Relaxed structures: P-3m1 TiSe2(0001) on P63/mmc PtSn(10-10)

12 cells of TiSe2(0001) on 6 of PtSn(10-10), with [1-210] along [0001]; the film is strained by +2.8% and +0.8% in the plane and −0.8% along its normal. The learned potential PET-MAD placed the film on the substrate, for up to three pairs of terminations. DFT then relaxed up to 6 Å on each side of the interface, with the rest of the substrate held and the rest of the film rigid, and the same atoms of each slab alone.

The interface (48 Pt, 48 Se, 48 Sn and 24 Ti atoms), relaxed in r2SCAN+rVV10:
168
Lattice="0 10.9326 0 -12.3842 0 0 0 0 38.4" pbc="T T F"
Sn -8.258 1.37 7.177
Sn -4.129 1.37 7.177
Sn -0.001 1.37 7.177
Sn -8.258 6.836 7.177
Sn -4.129 6.836 7.177
Sn -0.001 6.836 7.177
Pt -10.324 2.757 8.234
Pt -6.196 2.757 8.234
Pt -2.067 2.757 8.234
Pt -10.324 5.452 8.237
Pt -6.196 5.452 8.237
Pt -2.068 5.452 8.237
Pt -10.324 8.223 8.234
Pt -6.196 8.223 8.234
Pt -2.067 8.223 8.234
Pt -10.324 10.918 8.237
Pt -6.196 10.918 8.237
Pt -2.068 10.918 8.237
Sn -8.257 4.101 9.371
Sn -4.129 4.101 9.371
Sn -0.001 4.101 9.371
Sn -8.257 9.567 9.371
Sn -4.129 9.567 9.371
Sn -0.001 9.567 9.371
Sn -10.318 1.369 10.569
Sn -6.19 1.369 10.569
Sn -2.062 1.369 10.569
Sn -10.318 6.836 10.569
Sn -6.19 6.836 10.569
Sn -2.062 6.836 10.569
Pt -8.258 -0.001 11.748
Pt -4.13 -0.001 11.748
Pt -0.002 -0.001 11.748
Pt -8.258 5.465 11.748
Pt -4.13 5.465 11.748
Pt -0.002 5.465 11.748
Pt -8.257 2.734 11.75
Pt -4.129 2.734 11.75
Pt -0.001 2.734 11.75
Pt -8.257 8.2 11.75
Pt -4.129 8.2 11.75
Pt -0.001 8.2 11.75
Sn -10.32 4.1 12.924
Sn -6.192 4.1 12.924
Sn -2.064 4.1 12.924
Sn -10.32 9.566 12.924
Sn -6.192 9.566 12.924
Sn -2.064 9.566 12.924
Sn -8.256 1.367 14.116
Sn -4.128 1.367 14.116
Sn 0 1.367 14.116
Sn -8.256 6.833 14.116
Sn -4.128 6.833 14.116
Sn 0 6.833 14.116
Pt -10.341 0.002 15.315
Pt -6.189 0.008 15.309
Pt -2.047 0.001 15.318
Pt -10.337 2.728 15.309
Pt -6.19 2.725 15.317
Pt -2.051 2.727 15.315
Pt -10.333 5.473 15.313
Pt -6.192 5.462 15.303
Pt -2.052 5.472 15.314
Pt -10.338 8.192 15.318
Pt -6.191 8.2 15.3
Pt -2.048 8.194 15.32
Sn -8.267 4.096 16.413
Sn -4.118 4.091 16.421
Sn -8.265 9.566 16.401
Sn -4.119 9.572 16.413
Sn 0 4.096 16.478
Sn 0 9.566 16.508
Sn -10.377 1.361 17.701
Sn -6.178 1.367 17.715
Sn -2.02 1.358 17.703
Sn -10.329 6.832 17.716
Sn -6.194 6.826 17.658
Sn -2.054 6.833 17.717
Pt -8.28 0.011 18.718
Pt -8.287 2.714 18.733
Pt -8.236 5.472 18.736
Pt -4.153 5.473 18.734
Pt -8.232 8.188 18.721
Pt -4.157 8.185 18.724
Pt -4.096 0.007 18.755
Pt -4.088 2.719 18.765
Pt -0.009 2.729 18.827
Pt -12.38 5.472 18.821
Pt -0.007 -0.001 18.878
Pt -12.38 8.18 18.864
Sn -10.288 4.116 19.835
Sn -6.196 4.051 19.752
Sn -2.092 4.149 19.84
Sn -10.27 9.54 19.82
Sn -2.11 9.51 19.827
Sn -6.197 9.604 19.772
Se -9.293 1.512 22.264
Se -3.039 1.505 22.277
Se -12.341 3.303 22.342
Se -9.301 5.124 22.302
Se -3.018 5.153 22.316
Se -12.332 6.972 22.266
Se -6.176 6.974 22.257
Se -9.306 8.817 22.32
Se -3.01 8.798 22.341
Se -12.346 10.647 22.331
Se -6.174 10.602 22.324
Se -6.171 3.341 22.351
Ti -5.007 1.493 23.831
Ti -8.332 3.276 23.837
Ti -5.14 5.221 23.821
Ti -8.215 6.946 23.83
Ti -1.933 6.96 23.82
Ti -5.187 8.741 23.827
Ti -8.311 10.695 23.83
Ti -11.344 1.504 23.862
Ti -2.011 3.298 23.86
Ti -11.365 5.162 23.858
Ti -11.375 8.785 23.86
Ti -1.995 10.657 23.863
Se -7.189 1.511 25.252
Se -10.321 3.337 25.347
Se -4.13 3.343 25.287
Se -7.223 5.143 25.27
Se -1.026 5.143 25.342
Se -10.294 6.975 25.302
Se -4.087 6.98 25.273
Se -7.242 8.796 25.266
Se -1.032 8.799 25.34
Se -10.313 10.607 25.338
Se -4.125 10.596 25.288
Se -1.007 1.511 25.369
Se -9.3 1.515 28.322
Se -3.108 1.515 28.322
Se -6.204 3.337 28.322
Se -0.012 3.337 28.322
Se -9.3 5.159 28.322
Se -3.108 5.159 28.322
Se -6.204 6.981 28.322
Se -0.012 6.981 28.322
Se -9.3 8.803 28.322
Se -3.108 8.803 28.322
Se -6.204 10.625 28.322
Se -0.012 10.625 28.322
Ti -11.37 1.501 29.819
Ti -5.178 1.501 29.819
Ti -8.274 3.323 29.819
Ti -2.082 3.323 29.819
Ti -11.37 5.145 29.819
Ti -5.178 5.145 29.819
Ti -8.274 6.967 29.819
Ti -2.082 6.967 29.819
Ti -11.37 8.789 29.819
Ti -5.178 8.789 29.819
Ti -8.274 10.611 29.819
Ti -2.082 10.611 29.819
Se -7.251 1.514 31.313
Se -1.059 1.514 31.313
Se -10.347 3.336 31.313
Se -4.155 3.336 31.313
Se -7.251 5.158 31.313
Se -1.059 5.158 31.313
Se -10.347 6.98 31.313
Se -4.155 6.98 31.313
Se -7.251 8.802 31.313
Se -1.059 8.802 31.313
Se -10.347 10.624 31.313
Se -4.155 10.624 31.313

The strained slab of P-3m1 TiSe2(0001) alone (48 Se and 24 Ti atoms), relaxed in r2SCAN+rVV10:
72
Lattice="0 10.9326 0 -12.3842 0 0 0 0 22.4" pbc="T T F"
Se -9.258 1.506 6.631
Se -3.065 1.506 6.631
Se -12.354 3.328 6.631
Se -6.162 3.328 6.631
Se -9.258 5.15 6.631
Se -3.065 5.15 6.631
Se -12.354 6.972 6.631
Se -6.162 6.972 6.631
Se -9.258 8.794 6.631
Se -3.065 8.794 6.631
Se -12.354 10.617 6.631
Se -6.162 10.616 6.631
Ti -11.328 1.506 8.129
Ti -5.135 1.506 8.128
Ti -8.232 3.327 8.129
Ti -2.04 3.327 8.129
Ti -11.328 5.15 8.129
Ti -5.136 5.15 8.129
Ti -8.232 6.971 8.129
Ti -2.04 6.971 8.129
Ti -11.328 8.794 8.129
Ti -5.136 8.795 8.129
Ti -8.232 10.616 8.129
Ti -2.04 10.616 8.129
Se -7.206 1.505 9.621
Se -1.014 1.505 9.621
Se -10.302 3.327 9.621
Se -4.11 3.327 9.621
Se -7.206 5.149 9.621
Se -1.014 5.149 9.621
Se -10.302 6.971 9.621
Se -4.11 6.971 9.621
Se -7.206 8.793 9.621
Se -1.014 8.793 9.621
Se -10.302 10.615 9.621
Se -4.11 10.615 9.621
Se -9.284 1.505 12.668
Se -3.092 1.505 12.668
Se -12.38 3.327 12.668
Se -6.188 3.327 12.668
Se -9.284 5.149 12.668
Se -3.092 5.149 12.668
Se -12.38 6.971 12.668
Se -6.188 6.971 12.668
Se -9.284 8.793 12.668
Se -3.092 8.793 12.668
Se -12.38 10.615 12.668
Se -6.188 10.615 12.668
Ti -11.354 1.491 14.165
Ti -5.162 1.491 14.165
Ti -8.258 3.313 14.165
Ti -2.066 3.313 14.165
Ti -11.354 5.135 14.165
Ti -5.162 5.135 14.165
Ti -8.258 6.957 14.165
Ti -2.066 6.957 14.165
Ti -11.354 8.779 14.165
Ti -5.162 8.779 14.165
Ti -8.258 10.601 14.165
Ti -2.066 10.601 14.165
Se -7.235 1.504 15.659
Se -1.043 1.504 15.659
Se -10.331 3.326 15.659
Se -4.139 3.326 15.659
Se -7.235 5.148 15.659
Se -1.043 5.148 15.659
Se -10.331 6.97 15.659
Se -4.139 6.97 15.659
Se -7.235 8.792 15.659
Se -1.043 8.792 15.659
Se -10.331 10.614 15.659
Se -4.139 10.614 15.659
